Relaxed surfaces of CdCN2 (R-3m)

Miller indices refer to the conventional cell with roughly a = 3.5 Å, c = 14.6 Å. A slab's termination, or an adsorbate's site, needn't be the most stable one. Unless it was free, the lattice is the bulk crystal's, which may come from another functional.

A (01-12) slab (6 C, 6 Cd and 12 N atoms), relaxed in r2SCAN:
24
Lattice="3.5471 0 0 0 5.2645 0 0 0 29.4847" pbc="T T F"
N 0 0.326 7.33
C 0 1.493 7.679
Cd 1.774 4.199 7.768
N 0 2.678 8.047
N 1.774 4.369 10.106
C 1.774 0.253 10.536
Cd 0 2.876 10.483
N 1.774 1.403 10.962
N 0 3.179 12.864
Cd 1.774 1.693 13.336
C 0 4.315 13.327
N 0 0.188 13.79
N 1.774 1.976 15.695
Cd 0 0.471 16.149
C 1.774 3.113 16.158
N 1.774 4.25 16.621
N 0 0.762 18.522
C 0 1.911 18.949
Cd 1.774 4.552 19.002
N 0 3.06 19.379
N 1.774 4.75 21.437
Cd 0 3.229 21.717
C 1.774 0.672 21.806
N 1.774 1.838 22.155

A (11-20) slab (7 C, 7 Cd and 14 N atoms), relaxed in r2SCAN:
28
Lattice="5.2645 0 0 -2.3899 5.6598 0 0 0 25.0213" pbc="T T F"
N 0.426 2.132 7.234
C 1.437 2.83 7.212
N 2.449 3.528 7.234
Cd 0 0 7.35
Cd -1.195 2.83 8.873
C 2.632 0 9.002
N 3.735 0.531 9.003
N -0.861 5.129 9.003
N 0.308 2.345 10.725
C 1.437 2.83 10.729
N 2.567 3.314 10.725
Cd 0 0 10.767
C 2.632 0 12.511
N 3.761 0.481 12.511
Cd -1.195 2.83 12.511
N -0.886 5.179 12.511
Cd 0 0 14.254
N 0.308 2.345 14.296
C 1.437 2.83 14.293
N 2.567 3.314 14.296
C 2.632 0 16.019
N 3.735 0.531 16.018
N -0.861 5.129 16.018
Cd -1.195 2.83 16.149
Cd 0 0 17.671
N 0.426 2.132 17.787
C 1.437 2.83 17.809
N 2.449 3.528 17.787
